Relaxed structures: amorphous SiO2/HfO2 with an oxide layer of 75% Cs and 25% Dy

Each slab has the added oxide between SiO2 below and HfO2 above. Learned potentials melted, quenched and relaxed it. DFT then relaxed only its middle, for up to 12 steps.

A slab (Cs6Dy2Hf24O102Si24), relaxed in r2SCAN:
158
Lattice="10.5 0 0 0 10.5 0 0 0 30" pbc="T T F"
O 6.974 1.133 5.114
O 1.548 0.157 5.338
O 4.211 0.313 5.294
O 9.504 0.503 5.304
O 8.792 3.213 5.303
Si 8.408 1.641 5.702
O 10.424 8.464 5.832
Si 5.689 0.572 5.964
Si 2.854 0.858 6.01
O 9.564 5.928 5.952
Si 0.152 10.073 5.997
O 3.076 2.492 6.085
Si 8.686 4.574 6.249
O 7.142 5.053 6.23
O 6.045 9.573 6.459
Si 9.586 7.378 6.729
O 4.683 4.481 6.847
O 8.088 7.968 6.828
O 5.433 1.809 7.001
Si 4.251 2.934 7.147
O 8.391 1.663 7.337
Si 5.97 5.375 7.294
O 5.741 6.997 7.373
Si 6.633 8.383 7.371
O 2.651 0.529 7.62
O 0.215 10.229 7.633
O 0.504 2.255 7.675
O 9.149 4.119 7.743
Cs 2.809 7.88 7.721
Si 9.465 2.589 8.139
Si 1.196 0.878 8.254
O 10.138 7.206 8.262
O 3.826 2.789 8.686
O 6.43 4.784 8.73
O 6.766 9.087 8.814
O 8.838 2.115 9.579
O 1.224 0.853 9.823
O 6.313 2.011 9.785
O 0.435 3.42 9.804
Si 10.039 7.577 9.884
Si 4.792 2.459 10.046
O 0.935 8.393 10.236
O 8.741 8.44 10.234
Si 6.074 5.055 10.318
O 5.153 6.395 10.395
Si 7.301 9.145 10.354
Cs 2.231 5.236 10.466
Si 7.69 1.696 10.622
Si 0.739 2.183 10.697
O 9.888 6.209 10.681
O 3.54 8.353 10.663
O 5.005 3.902 10.785
O 7.614 0.106 10.887
O 4.115 1.29 10.916
O 7.432 5.201 11.111
Si 4.821 7.626 11.412
O 6.174 8.529 11.358
Si 2.093 8.701 11.389
O 10.132 1.603 11.711
O 2 2.441 11.726
Si 8.84 5.688 11.886
O 2.225 10.204 11.95
Si 2.994 1.165 12.115
O 7.847 2.381 12.112
O 9.575 4.303 12.312
O 1.812 7.622 12.543
Si 9.402 2.733 12.665
O 4.322 7.199 12.894
O 8.569 6.75 12.991
O 2.586 5.172 13.358
O 3.378 1.497 13.59
Si 2.788 6.743 13.609
O 10.214 2.556 14.032
Cs 9.844 9.459 13.985
Dy 1.944 3.22 14.248
O 2.497 7.278 15.073
Cs 6.539 7.067 15.154
O 2.934 2.436 15.999
O 8.003 10.179 16.085
Cs 4.686 0.206 16.224
O 1.752 4.616 16.209
Cs 9.009 2.554 16.534
Dy 1.103 6.675 16.795
Si 2.96 3.751 16.912
O 4.421 4.514 16.857
O 10.328 8.46 16.956
O 7.617 5.149 17.29
Hf 8.67 9.518 17.711
O 6.262 2.18 18.022
Hf 6.038 4.241 17.984
O 7.08 8.227 18.162
O 2.721 3.448 18.491
O 10.079 5.594 18.511
O 2.127 7.338 18.522
O 10.128 0.172 18.618
Hf 8.266 6.52 18.846
O 6.046 6.087 19.047
O 2.726 9.842 19.09
O 9.762 2.829 19.155
Hf 0.79 9.011 19.248
O 9.48 8.108 19.308
O 7.585 10.434 19.531
Hf 6.308 1.632 19.929
O 6.078 3.685 19.965
Hf 6.324 8.83 19.98
Hf 10.118 4.446 20.162
O 5.099 10.446 20.221
Hf 9.85 1.252 20.304
Hf 2.786 6.798 20.303
Hf 2.794 3.632 20.424
O 8.258 5.18 20.421
O 1.494 5.226 20.466
O 4.088 5.188 20.692
O 0.994 0.063 20.78
Hf 3.087 0.057 20.806
O 4.102 2.088 20.882
Hf 6.178 5.469 20.884
O 7.443 7.479 20.876
O 4.525 7.836 20.888
O 8.029 2.047 21.008
O 0.966 2.683 20.965
O 1.279 7.91 20.952
O 2.727 3.932 22.582
O 6.238 3.93 22.585
O 9.735 3.932 22.585
O 2.73 9.18 22.577
O 6.238 9.18 22.579
O 9.733 9.181 22.578
O 2.729 1.403 22.777
O 6.235 1.402 22.774
O 9.731 1.404 22.78
O 2.733 6.652 22.778
O 6.231 6.65 22.774
O 9.73 6.651 22.778
Hf 0.98 2.519 23.069
Hf 4.482 2.517 23.061
Hf 7.983 2.521 23.067
Hf 0.98 7.766 23.059
Hf 4.483 7.767 23.062
Hf 7.982 7.768 23.06
Hf 2.73 5.18 24.169
Hf 6.231 5.183 24.168
Hf 9.731 5.181 24.171
Hf 2.73 10.428 24.164
Hf 6.233 10.431 24.164
Hf 9.731 10.428 24.165
O 0.983 3.884 24.545
O 4.478 3.885 24.533
O 7.986 3.886 24.544
O 0.984 9.131 24.534
O 4.482 9.135 24.533
O 7.984 9.134 24.535
O 0.98 1.074 24.595
O 4.482 1.076 24.587
O 7.981 1.078 24.594
O 0.98 6.328 24.592
O 4.483 6.328 24.595
O 7.977 6.329 24.592

A slab (Cs6Dy2Hf24O102Si24), relaxed in r2SCAN:
158
Lattice="10.5 0 0 0 10.5 0 0 0 30" pbc="T T F"
O 3.003 5.303 5.091
O 2.218 7.992 5.124
O 0.328 6.162 5.324
O 0.389 10.054 5.361
O 3.948 2.685 5.644
Si 1.937 6.441 5.629
O 3.007 0.001 5.654
O 8.006 0.011 5.782
O 9.13 8.247 5.85
Si 4.059 4.326 5.937
O 5.602 4.932 5.871
Si 1.809 9.397 5.886
O 8.254 5.712 6.088
Si 9.46 9.825 6.145
Si 9.542 6.713 6.202
Si 3.913 1.186 6.363
O 5.473 0.71 6.519
Si 6.841 5.403 6.868
Si 6.946 0.243 7.025
O 2.064 6.485 7.254
O 3.537 4.511 7.417
O 1.465 8.93 7.449
O 9.767 10.467 7.635
O 6.519 6.773 7.691
O 10.076 6.903 7.728
O 3.166 1.264 7.809
O 7.048 4.171 7.923
O 6.835 9.361 7.895
O 7.665 1.368 7.976
Si 1.074 7.456 8.089
O 3.495 9.269 8.629
Si 9.141 1.09 8.651
Si 6.793 7.977 8.75
O 10.055 2.446 8.887
Si 3.507 4.196 8.977
Si 2.937 0.3 9.125
O 2.266 3.269 9.444
O 4.909 3.458 9.406
Si 6.453 4.006 9.442
O 8.142 7.735 9.618
O 3.48 5.633 9.746
O 1.095 7.331 9.694
Si 0.669 3.149 9.844
O 0.307 4.759 9.834
O 1.601 0.574 9.878
O 5.64 8.197 9.857
Si 4.288 9.047 10.018
O 8.857 0.398 10.071
O 6.391 5.474 10.167
O 4.174 0.143 10.388
O 7.305 3.119 10.521
Si 0.599 6.1 10.657
O 3.437 8.069 11.027
Si 3.354 6.455 11.131
Si 8.532 7.551 11.178
O 0.532 2.711 11.386
O 9.717 6.467 11.409
Si 8.649 10.433 11.582
Si 6.205 5.895 11.728
O 1.876 6.033 11.723
O 9.161 8.903 11.776
O 7.198 7.137 12.02
O 7.09 10.473 11.979
O 4.62 6.045 12.08
Si 7.351 3.24 12.164
Cs 3.402 2.551 12.308
O 9.63 0.766 12.548
O 6.732 4.671 12.634
Si 10.231 2.285 12.748
Cs 1.72 9.723 12.669
O 8.844 3.193 12.761
O 6.317 2.225 12.875
Si 6.333 0.606 13.313
O 4.867 0.063 13.668
O 0.687 2.317 13.986
O 7.224 0.427 14.617
O 5.875 7.274 15.636
Cs 6.224 3.854 15.654
Dy 5.826 9.432 15.723
Cs 9.315 1.236 16.228
Cs 2.733 1.729 16.248
Cs 8.864 7.107 16.212
O 4.029 9.182 16.976
O 3.984 4.725 17.066
O 7.482 9.505 17.055
Dy 4.606 6.869 17.193
O 2.11 0.292 18.836
O 2.07 3.043 18.753
O 9.138 3.039 18.801
O 5.775 3.088 18.784
O 5.824 5.638 18.795
O 5.634 8.205 18.766
O 2.096 8.269 18.827
O 9.333 8.267 18.805
O 5.639 0.273 18.869
O 9.28 0.259 18.923
O 2.065 5.533 18.927
O 9.162 5.512 18.851
Hf 3.858 4.245 19.009
Hf 3.897 9.504 19.045
Hf 7.451 9.499 19.018
Hf 0.404 4.224 19.305
Hf 7.434 4.209 19.334
Hf 0.452 9.441 19.356
Hf 2.191 1.637 20.37
Hf 5.659 1.627 20.356
Hf 9.152 1.617 20.405
Hf 2.196 6.903 20.395
Hf 5.697 6.922 20.4
Hf 9.186 6.911 20.369
O 3.913 2.745 20.481
O 3.927 8.036 20.545
O 7.453 8.015 20.516
O 0.41 2.77 20.672
O 7.427 2.787 20.719
O 3.963 5.499 20.742
O 3.889 0.258 20.813
O 7.434 0.275 20.791
O 0.436 8.018 20.768
O 0.448 0.257 20.894
O 0.378 5.487 20.864
O 7.431 5.505 20.871
O 2.173 1.401 22.529
O 5.67 1.402 22.526
O 9.171 1.403 22.526
O 2.174 6.649 22.513
O 9.18 6.649 22.51
O 5.677 6.652 22.512
O 2.177 4.12 22.712
O 5.675 4.123 22.705
O 9.175 4.122 22.71
O 2.175 9.374 22.717
O 5.674 9.376 22.721
O 9.176 9.376 22.714
Hf 0.427 5.237 22.993
Hf 3.925 5.239 22.991
Hf 7.426 5.24 22.991
Hf 0.425 10.49 23.008
Hf 3.924 10.491 23.013
Hf 7.426 10.491 23.01
Hf 2.176 2.655 24.111
Hf 5.674 2.658 24.106
Hf 9.173 2.656 24.108
Hf 2.175 7.898 24.101
Hf 5.676 7.9 24.102
Hf 9.177 7.899 24.098
O 0.421 1.356 24.483
O 3.926 1.359 24.486
O 7.423 1.361 24.482
O 0.425 3.799 24.526
O 3.926 3.804 24.527
O 7.422 3.805 24.525
O 0.425 6.601 24.468
O 3.929 6.606 24.464
O 7.428 6.607 24.464
O 0.425 9.043 24.53
O 3.922 9.047 24.535
O 7.428 9.047 24.531

A slab (Cs6Dy2Hf24O102Si24), relaxed in r2SCAN:
158
Lattice="10.5 0 0 0 10.5 0 0 0 30" pbc="T T F"
O 0.218 3.483 5.246
O 7.656 1.917 5.319
O 2.867 2.865 5.284
O 5.545 3.432 5.25
O 0.972 0.906 5.382
O 0.403 8.743 5.439
O 8.999 10.304 5.439
O 10.279 6.094 5.556
O 8.203 4.44 5.655
Si 1.363 2.436 5.773
Si 7.058 3.302 5.867
Si 9.795 4.607 6.006
O 2.228 7.192 5.969
Si 0.024 10.211 5.96
Si 4.264 2.882 6.13
Si 7.805 0.562 6.184
Si 0.621 7.326 6.179
O 6.435 10.212 6.18
O 4.045 9.175 6.429
O 4.459 1.349 6.659
Si 3.308 7.849 6.978
Si 5.028 10.358 6.962
O 4.31 6.599 7.267
O 1.403 2.57 7.394
O 6.815 3.069 7.438
O 4.238 3.925 7.387
O 10.083 4.404 7.618
O 0.079 10.281 7.598
O 8.265 0.832 7.729
O 2.075 5.135 7.799
O 0.199 7.421 7.764
Si 3.682 5.298 8.021
Si 1.043 3.939 8.194
O 2.537 8.238 8.366
O 5.268 10.115 8.541
Si 9.358 0.05 8.65
Si 1.278 7.431 8.898
Si 7.031 3.579 8.96
O 6.795 5.176 9.089
O 8.932 9.174 9.329
O 8.508 3.243 9.525
O 3.749 5.407 9.622
O 1.018 3.719 9.739
O 9.893 1.054 9.782
O 5.969 2.829 9.913
O 0.934 6.718 10.212
Si 5.194 9.853 10.18
O 8.113 7.022 10.385
Si 6.925 5.966 10.522
Si 9.055 2.169 10.605
Si 8.127 8.619 10.642
O 3.838 9.215 10.647
O 6.644 9.229 10.582
O 5.541 6.783 10.81
O 5.175 0.743 11.111
Si 4.183 5.957 11.107
O 7.769 1.455 11.287
Si 6.211 1.966 11.272
Si 1.076 3.333 11.32
O 2.171 2.261 11.622
O 10.047 2.832 11.682
O 7.154 4.927 11.736
Si 1.385 6.348 11.803
O 2.948 6.764 11.778
Dy 2.684 0.184 11.976
O 8.86 8.881 12.041
O 0.848 9.63 12.005
O 1.277 4.769 12.06
O 4.568 4.774 12.111
O 5.989 2.756 12.647
O 0.349 7.145 12.669
Si 10.337 8.714 12.837
Si 6.021 4.405 12.851
O 2.782 0.535 14
O 6.165 4.888 14.313
O 10.077 8.925 14.384
Cs 3.297 3.373 14.614
Cs 9.666 1.489 14.71
Cs 7.217 8.76 14.82
O 2.377 8.272 15.621
Hf 2.8 10.165 15.753
O 0.37 6.121 15.882
O 4.824 9.94 15.887
Hf 0.478 8.12 16.29
O 0.84 3.085 16.439
O 0.838 10.312 16.563
Cs 4.775 6.924 16.697
Cs 7.729 4.17 16.934
O 7.269 0.385 17.145
O 3.148 4.721 17.233
Hf 1.15 4.845 17.179
O 9.162 8.571 17.361
O 3.212 0.749 17.455
Hf 5.299 0.288 17.609
Dy 1.165 1.536 18.007
O 9.332 1.997 18.15
O 0.908 7.583 18.152
Hf 8.754 10.319 18.373
O 5.127 2.095 18.722
O 5.519 5.051 18.736
O 5.5 9.194 18.721
O 10.435 5.244 18.751
Hf 3.804 4.047 19.043
Hf 9.61 7.221 19.125
O 1.845 3.337 19.153
O 7.97 6.113 19.366
O 10.381 0.451 19.724
O 8.339 8.795 19.788
O 7.67 0.74 19.983
Hf 9.231 2.171 20.109
O 2.928 5.519 20.054
Cs 2.608 8.844 20.074
O 7.556 3.361 20.307
Hf 6.546 5.272 20.378
Hf 6.054 1.909 20.49
Hf 1.07 5.067 20.464
Hf 6.445 8.899 20.465
O 0.047 6.868 20.873
O 5.641 7.119 20.905
O 5.292 0.043 21.012
O 10.378 3.519 21.033
O 5.014 3.628 20.953
O 1.245 1.805 22.623
O 6.494 1.804 22.621
O 1.247 5.306 22.624
O 6.497 5.306 22.623
O 1.246 8.804 22.622
O 6.496 8.804 22.623
O 3.967 1.803 22.817
O 9.218 1.802 22.816
O 3.967 5.301 22.818
O 9.219 5.302 22.818
O 3.968 8.8 22.818
O 9.218 8.802 22.818
Hf 5.081 0.052 23.105
Hf 10.332 0.052 23.105
Hf 5.081 3.551 23.106
Hf 10.333 3.551 23.106
Hf 5.083 7.051 23.107
Hf 10.332 7.053 23.106
Hf 2.496 1.8 24.206
Hf 7.745 1.8 24.206
Hf 2.496 5.3 24.209
Hf 7.746 5.3 24.208
Hf 2.496 8.799 24.208
Hf 7.746 8.8 24.206
O 3.641 0.05 24.628
O 8.891 0.05 24.629
O 1.2 0.054 24.579
O 6.449 0.055 24.579
O 1.2 3.554 24.58
O 3.642 3.55 24.632
O 6.45 3.554 24.578
O 8.892 3.55 24.631
O 3.641 7.048 24.631
O 8.891 7.05 24.63
O 1.199 7.056 24.582
O 6.449 7.054 24.582

A slab (Cs6Dy2Hf24O102Si24), relaxed in r2SCAN:
158
Lattice="10.5 0 0 0 10.5 0 0 0 30" pbc="T T F"
O 1.528 5.65 5.194
O 10.086 7.745 5.293
O 4.692 8.739 5.335
O 2.846 0.21 5.443
O 2.357 2.89 5.395
O 7.409 8.107 5.382
O 0.362 1.265 5.469
O 3.949 4.829 5.819
O 2.122 8.178 5.814
Si 2.369 4.428 5.949
Si 0.961 7.053 5.875
O 8.904 10.155 5.863
Si 1.901 1.433 5.957
Si 8.849 8.543 6.015
Si 3.306 9.261 6.041
O 8.444 2.309 6.095
O 6.804 4.389 6.108
Si 5.981 8.136 6.145
Si 9.491 1.085 6.315
Si 5.364 5.053 6.589
O 5.612 6.641 6.628
Si 8.04 3.655 6.918
O 9.398 4.539 7.17
O 1.598 4.3 7.404
O 0.579 6.617 7.393
O 6.166 9.104 7.453
O 1.927 1.31 7.59
O 8.875 8.168 7.589
O 3.611 9.394 7.641
O 9.86 1.13 7.902
Si 0.256 5.11 7.908
O 5.057 4.369 8.02
O 7.438 3.297 8.395
Si 4.966 9.235 8.532
Si 0.757 1.27 8.706
Si 9.376 7.346 9.021
Si 6.074 3.801 9.109
O 9.985 5.756 9.221
O 4.867 7.864 9.388
O 1.209 0.019 9.614
O 5.141 10.43 9.607
O 0.706 2.581 9.679
O 10.473 8.309 9.669
O 5.332 2.638 9.927
O 6.351 5.002 10.143
O 8.146 7.288 10.117
O 2.486 8.185 10.35
Si 1.151 9.095 10.385
Si 4 7.832 10.764
O 2.926 2.902 11.101
Si 1.307 2.865 11.196
Si 5.376 10.361 11.233
Si 4.492 2.681 11.319
O 4.238 6.339 11.349
Si 5.566 5.427 11.508
O 6.958 10.292 11.508
O 0.733 4.256 11.701
Si 8.157 6.947 11.732
O 4.578 9.021 11.738
O 0.902 9.459 11.93
O 4.765 1.211 11.951
Cs 8.293 2.964 12.077
O 9.255 5.847 12.115
O 0.827 1.658 12.153
O 5.121 3.967 12.157
O 6.719 6.277 12.253
O 8.328 8.297 12.592
O 9.231 0.247 12.707
Si 0.362 0.233 12.812
Si 0.207 5.393 12.816
O 1.156 6.639 12.932
Si 7.837 9.848 12.85
O 10.309 4.529 14.139
O 7.076 10.124 14.184
O 0.953 10.461 14.246
Dy 1.629 8.213 14.427
O 3.436 7.442 15.111
Cs 6.493 6.513 15.57
O 0.45 6.801 15.717
Cs 2.643 1.942 15.901
Cs 6.793 2.236 15.947
Cs 9.301 9.641 16.015
Hf 10.374 5.001 16.161
O 8.609 4.272 16.732
O 4.944 4.468 16.651
O 1.637 8.876 16.737
O 1.616 4.429 16.82
Dy 2.524 6.776 16.88
Cs 5.023 9.65 17.05
O 2.789 0.431 18.4
O 7.342 0.391 18.402
O 10.38 2.95 18.515
Hf 5.03 4.439 18.513
O 10.312 5.463 18.517
O 10.046 8.144 18.529
O 10.263 0.141 18.648
O 3.154 5.525 18.639
O 6.9 5.492 18.565
O 3.321 8.091 18.651
Hf 1.489 9.393 18.672
O 6.418 2.989 18.844
Hf 8.564 4.165 18.803
O 6.864 8.227 18.778
O 3.525 3.058 18.966
Hf 1.569 4.093 18.967
Hf 8.531 9.361 19.164
Hf 6.885 1.441 20.018
Hf 3.152 1.395 20.084
Hf 10.309 1.573 20.083
Hf 6.942 6.774 20.106
Hf 10.253 6.854 20.101
O 8.555 2.696 20.22
Hf 3.115 6.835 20.164
O 1.422 8.003 20.284
O 1.508 2.696 20.418
O 5.034 0.634 20.521
O 8.575 5.447 20.524
O 5.034 5.894 20.472
O 1.52 0.18 20.628
O 1.501 5.467 20.578
O 8.593 7.976 20.645
O 8.546 0.214 20.679
O 3.281 1.452 22.271
O 6.783 1.455 22.27
O 10.28 1.454 22.269
O 3.282 6.702 22.266
O 6.782 6.704 22.268
O 10.283 6.702 22.268
O 3.284 4.176 22.465
O 6.784 4.177 22.464
O 10.286 4.176 22.465
O 3.284 9.426 22.466
O 6.784 9.428 22.465
O 10.288 9.427 22.466
Hf 1.537 0.041 22.756
Hf 5.034 0.041 22.755
Hf 8.536 0.041 22.753
Hf 1.535 5.29 22.753
Hf 5.034 5.291 22.752
Hf 8.535 5.291 22.751
Hf 3.284 2.705 23.855
Hf 6.785 2.705 23.853
Hf 10.285 2.704 23.854
Hf 3.284 7.953 23.853
Hf 6.783 7.955 23.852
Hf 10.285 7.954 23.853
O 1.532 1.413 24.225
O 5.034 1.412 24.225
O 8.535 1.409 24.226
O 1.536 6.662 24.222
O 5.033 6.661 24.223
O 8.533 6.659 24.223
O 1.535 3.854 24.282
O 5.035 3.853 24.279
O 8.535 3.85 24.276
O 1.535 9.103 24.284
O 5.034 9.102 24.281
O 8.535 9.099 24.276

A slab (Cs6Dy2Hf24O102Si24), relaxed in r2SCAN:
158
Lattice="10.5 0 0 0 10.5 0 0 0 30" pbc="T T F"
O 2.196 9.582 5.174
O 3.457 1.497 5.313
O 4.907 9.695 5.332
O 2.229 6.995 5.459
O 3.56 4.339 5.556
O 10.252 8.343 5.689
Si 3.481 10.419 5.744
Si 1.383 8.343 5.892
O 7.583 8.795 5.944
Si 3.714 2.834 6.243
Si 2.72 5.62 6.222
Si 6.082 9.27 6.409
O 9.355 0.16 6.529
O 10.402 2.577 6.453
O 1.267 4.969 6.543
Si 9.071 9.065 6.6
O 5.261 2.635 6.763
O 6.335 0.138 7.224
Si 0.986 3.529 7.217
Si 9.438 1.567 7.309
O 2.467 2.821 7.34
O 5.471 8.047 7.272
O 3.37 10.364 7.384
O 7.912 2.169 7.462
O 3.667 6.087 7.469
O 1.453 8.596 7.498
Si 6.341 1.71 7.579
O 9.073 8.654 8.188
Si 4.519 7.212 8.281
Si 2.511 9.425 8.402
O 0.241 3.894 8.591
O 10.253 1.353 8.703
O 9.43 6.233 8.929
O 3.45 8.221 8.992
O 5.844 1.848 9.125
O 5.293 6.412 9.417
Si 9.055 7.685 9.482
O 1.793 10.357 9.509
Si 10.1 4.941 9.629
O 7.499 7.662 9.899
Si 0.589 0.872 10.022
Cs 3.958 3.854 9.989
O 7.909 0.757 10.277
Si 6.371 1.178 10.515
O 8.935 4.286 10.549
O 0.894 5.374 10.496
Si 6.328 6.837 10.602
O 9.999 7.935 10.757
O 1.269 2.08 10.903
O 5.506 10.342 10.871
O 10.185 0.046 11.068
O 6.715 5.432 11.266
Si 8.678 0.207 11.646
O 5.615 7.82 11.651
O 6.281 2.212 11.755
Si 8.164 4.917 11.862
Si 1.087 5.138 12.097
Si 6.067 9.337 12.063
O 7.691 9.478 12.071
O 2.402 4.151 12.276
Si 1.33 2.802 12.429
O 8.894 6.255 12.402
Si 10.009 7.489 12.393
O 0.096 3.911 12.585
O 8.612 1.397 12.723
O 0.93 6.601 12.719
Cs 2.25 9.534 12.736
O 7.811 3.884 13.022
Si 7.295 2.326 13.115
O 9.97 8.711 13.331
O 5.4 9.664 13.436
O 1.653 1.844 13.602
Cs 4.552 5.579 14.369
O 6.662 1.94 14.471
O 3.748 0.544 14.861
Si 4.71 9.753 14.943
O 4.07 8.324 15.307
Hf 2.354 2.126 15.684
O 2.111 4.113 16.011
O 5.83 9.877 16.106
O 5.367 3.819 16.341
Dy 5.597 1.7 16.471
Cs 8.909 4.491 16.543
Cs 1.531 8.933 16.579
O 0.97 1.432 16.721
Cs 8.752 10.256 16.772
O 6.255 6.457 16.931
O 3.56 1.737 17.203
Hf 5.183 8.121 17.281
O 3.738 6.361 17.5
Hf 2.017 5.248 17.732
Hf 5.351 4.976 17.877
O 0.563 6.611 17.914
O 6.925 1.559 18.089
O 0.687 3.84 18.468
O 6.731 8.661 18.46
O 3.833 8.964 18.485
O 3.49 3.989 18.712
Dy 2.039 1.997 18.791
O 7.038 4.132 18.766
O 10.403 9.072 19.005
O 10.476 1.698 19.751
Hf 0.178 7.19 19.831
Hf 6.895 1.75 19.993
O 1.849 5.753 20.025
O 9.284 5.487 20.134
O 5.321 5.597 20.098
O 2.121 0.268 20.15
O 5.513 0.237 20.257
O 8.309 0.254 20.341
Hf 10.455 3.705 20.297
Hf 7.075 9.106 20.318
Hf 3.785 9.593 20.326
Hf 3.487 4.765 20.546
Hf 7.251 4.875 20.523
Hf 0.044 10.331 20.462
O 5.534 3.065 20.888
O 8.477 3.088 20.852
O 1.918 3.194 20.883
O 8.796 8.064 20.863
O 5.273 8.248 20.941
O 1.604 8.26 20.889
O 0.035 4.243 22.524
O 3.534 4.242 22.525
O 7.036 4.244 22.524
O 0.034 9.491 22.506
O 3.531 9.49 22.506
O 7.033 9.491 22.508
O 0.036 1.72 22.715
O 3.539 1.717 22.714
O 7.038 1.72 22.716
O 0.035 6.965 22.707
O 3.536 6.965 22.709
O 7.035 6.965 22.708
Hf 1.788 2.834 23.01
Hf 5.287 2.834 23.011
Hf 8.786 2.835 23.01
Hf 1.785 8.082 22.991
Hf 5.286 8.082 22.99
Hf 8.786 8.081 22.991
Hf 0.036 0.245 24.094
Hf 3.537 0.243 24.093
Hf 7.037 0.245 24.095
Hf 0.035 5.501 24.104
Hf 3.535 5.502 24.104
Hf 7.035 5.502 24.105
O 1.787 1.395 24.53
O 5.288 1.394 24.533
O 8.787 1.394 24.532
O 1.783 4.21 24.479
O 5.285 4.21 24.479
O 8.784 4.21 24.48
O 1.784 6.651 24.524
O 5.285 6.652 24.526
O 8.785 6.651 24.526
O 1.787 9.457 24.459
O 5.284 9.456 24.457
O 8.788 9.454 24.459

A slab (Cs6Dy2Hf24O102Si24), relaxed in r2SCAN:
158
Lattice="10.5 0 0 0 10.5 0 0 0 30" pbc="T T F"
O 2.8 1.732 5.133
O 3.78 4.45 5.227
O 2.109 9.531 5.366
O 5.702 6.305 5.481
O 2.849 6.98 5.558
Si 3.501 2.99 5.916
Si 4.111 5.93 5.877
O 8.087 7.658 5.952
Si 2.239 0.499 6.064
Si 1.842 8.138 6.207
O 0.204 7.961 6.264
O 4.866 2.257 6.406
O 8.111 5.045 6.354
Si 7.133 6.383 6.354
O 0.777 1.049 6.491
O 9.102 10.183 6.469
Si 9.228 8.556 6.721
O 8.94 2.442 6.779
Si 9.775 1.052 7.078
O 2.535 3.349 7.18
O 3.264 0.193 7.345
Si 8.142 3.76 7.379
O 4.159 5.885 7.501
O 6.579 3.515 7.657
O 2.259 8.384 7.776
Si 5.511 2.351 7.88
O 6.653 6.576 7.896
O 4.837 8.443 7.91
Si 3.508 9.333 8.239
Si 5.133 6.892 8.344
O 8.918 8.432 8.312
O 6.283 1.079 8.526
O 9.939 0.973 8.698
Si 2.794 3.078 8.749
O 4.367 2.756 8.949
O 8.663 4.085 8.89
O 1.845 1.747 9.151
Cs 0.716 6.612 9.621
Si 0.621 0.809 9.816
O 2.497 4.277 9.797
Si 9.052 9.104 9.821
O 3.345 9.585 9.793
O 5.065 6.605 9.918
Si 6.88 0.906 10.034
O 0.096 9.688 10.043
O 7.85 10.139 10.034
Si 8.087 3.734 10.369
O 7.791 2.159 10.459
O 6.649 4.476 10.6
O 8.702 7.931 10.88
O 5.649 0.798 11.027
Si 5.654 5.663 11.129
O 9.353 4.008 11.308
O 0.751 1.264 11.36
Si 2.737 4.332 11.45
Si 3.255 9.171 11.395
O 4.213 5.069 11.736
O 2.178 8.137 11.769
O 3.19 0.313 12.019
O 2.835 2.836 12.016
O 1.334 5.002 11.989
O 4.769 9.079 12.026
O 6.701 6.522 12.05
Si 8.208 7.199 12.275
Si 4.982 0.189 12.38
Si 2.001 1.482 12.449
Si 10.213 4.723 12.522
O 9.465 6.191 12.511
O 8.139 8.187 13.531
O 5.435 0.756 13.726
O 1.56 1.32 13.915
O 10.205 3.995 13.88
Cs 8.932 1.268 14.007
Cs 1.183 7.239 14.443
Si 8.243 8.271 15.211
O 9.638 9.067 15.53
Cs 3.37 10.139 15.642
O 6.96 9.14 15.691
O 8.295 6.81 15.885
Cs 1.41 3.476 16.031
Cs 5.292 4.821 16.65
O 5.271 1.286 17.019
O 8.605 0.558 17.147
O 1.171 0.805 17.168
Hf 6.756 10.439 17.203
O 1.43 8.274 17.294
Hf 10.47 9.748 17.318
Dy 8.556 6.266 17.973
O 7.816 4.08 18.379
O 3.104 2.991 18.553
O 10.483 5.613 18.738
O 6.531 6.255 18.744
O 6.57 9.152 18.701
O 0.117 3.018 18.786
O 2.992 5.934 18.753
O 9.761 8.237 18.753
O 3.284 0.305 18.861
Hf 4.69 1.798 18.898
Dy 8.749 2.013 18.95
Hf 1.345 7.076 18.944
O 6.697 1.243 19.055
Hf 1.553 1.659 19.11
O 10.329 0.272 19.169
O 5.154 3.576 19.925
Hf 7.019 4.452 20.231
Hf 3.332 4.655 20.251
Hf 6.417 7.396 20.301
O 1.488 8.61 20.3
Hf 0.033 4.37 20.409
Hf 9.862 9.412 20.527
Hf 6.655 10.289 20.465
O 1.743 3.376 20.638
Hf 3.175 9.737 20.552
O 8.669 3.42 20.722
O 4.975 8.77 20.672
O 8.124 6.08 20.802
O 8.001 8.665 20.763
O 8.505 0.619 20.884
O 1.69 0.703 20.922
O 4.863 0.831 20.857
O 1.437 5.932 20.879
O 5.044 5.97 20.939
O 3.205 4.777 22.543
O 6.705 4.776 22.545
O 10.204 4.778 22.546
O 3.205 10.025 22.543
O 6.704 10.026 22.544
O 10.203 10.027 22.543
O 3.205 2.053 22.739
O 6.705 2.054 22.741
O 10.204 2.054 22.74
O 3.205 7.304 22.741
O 6.706 7.303 22.74
O 10.206 7.305 22.737
Hf 1.454 0.941 23.025
Hf 4.955 0.94 23.028
Hf 8.454 0.942 23.028
Hf 1.454 6.191 23.028
Hf 4.955 6.191 23.028
Hf 8.455 6.191 23.028
Hf 3.205 3.527 24.127
Hf 6.705 3.528 24.129
Hf 10.205 3.527 24.129
Hf 3.205 8.777 24.128
Hf 6.706 8.776 24.128
Hf 10.205 8.776 24.126
O 1.458 4.821 24.5
O 4.951 4.822 24.501
O 8.451 4.823 24.503
O 1.453 10.072 24.499
O 4.954 10.071 24.501
O 8.453 10.071 24.501
O 1.454 2.38 24.551
O 4.955 2.381 24.552
O 8.455 2.382 24.553
O 1.454 7.631 24.553
O 4.956 7.631 24.553
O 8.457 7.63 24.553
